Monoclinic Lu3ScH4O4Se4 from first principles

This crystal was derived from LuHOSe (P21/m; itself a constructed crystal) by replacing 25% of the Lu by Sc in an ordered pattern.

Structure relaxed by HSE06 in the program VASP. Relaxed separately: r2SCAN (VASP) and the machine-learned potential MACE-MPA-0+D3(BJ).

Computing times, on virtual CPUs of a shared Intel Xeon server
Method | k-points | One run
HSE06 (VASP) | 2×2×2 | 6.7 min on 16 CPUs
r2SCAN (VASP) | 4×4×4 | 3.7 min on 6 CPUs
mBJ (VASP) | 4×4×4 | 5.6 min on 4 CPUs
B3PW91 (VASP) | 2×2×2 | 5.6 min on 16 CPUs
MACE-MPA-0+D3(BJ) | n/a | under 1 s on 1 CPU
One run is the wall time to compute the 16-atom cell from scratch, at fixed geometry with those k-points, plus any analysis of its bands, orbitals and charges, which differs between methods. Semilocal runs correct the energies, forces and stresses of HSE06 (VASP) for a coarse k-mesh, and a single run's time leaves them out.

The HSE06 k-mesh is coarse, which can put its gap about 0.1 eV off.

The crystal is monoclinic (Cm). Its primitive cell in fractional coordinates:
a, b, c = 6.501, 6.797, 6.797 Å; α, β, γ = 69.84°, 112.13°, 112.13°
H 0.9047 0.5006 0.7506
H 0.8972 0.9969 0.2469
H 0.1141 0.0134 0.7489
H 0.1141 0.4989 0.2634
O 0.9115 0.4153 0.6653
O 0.9051 0.9119 0.1619
O 0.0965 0.0959 0.8305
O 0.0965 0.5805 0.3459
Se 0.354 0.2113 0.4613
Se 0.3522 0.7043 0.9543
Se 0.6335 0.2945 0.0312
Se 0.6335 0.7812 0.5445
Sc 0.2678 0.4388 0.6888
Lu 0.2778 0.9401 0.1901
Lu 0.7208 0.0599 0.8067
Lu 0.7208 0.5567 0.3099

Property | HSE06 | r2SCAN | MACE-MPA-0+D3(BJ)
Band gap (eV) | 2.88 | 2.20 | n/a
Formation energy (eV/atom) | −2.058 | −2.100 | −2.096
Volume per atom (Å³) | 15.65 | 15.52 | 14.97
Bulk modulus (GPa) | n/a | n/a | 67

In HSE06 the gap is indirect; the valence edge is mainly Se p.

At 0 K, MACE-MPA-0+D3(BJ) finds no imaginary vibration at the zone centre. Its HSE06 energy of mixing from LuHOSe and ScHOSe in the P21/m structure is +4 meV/atom.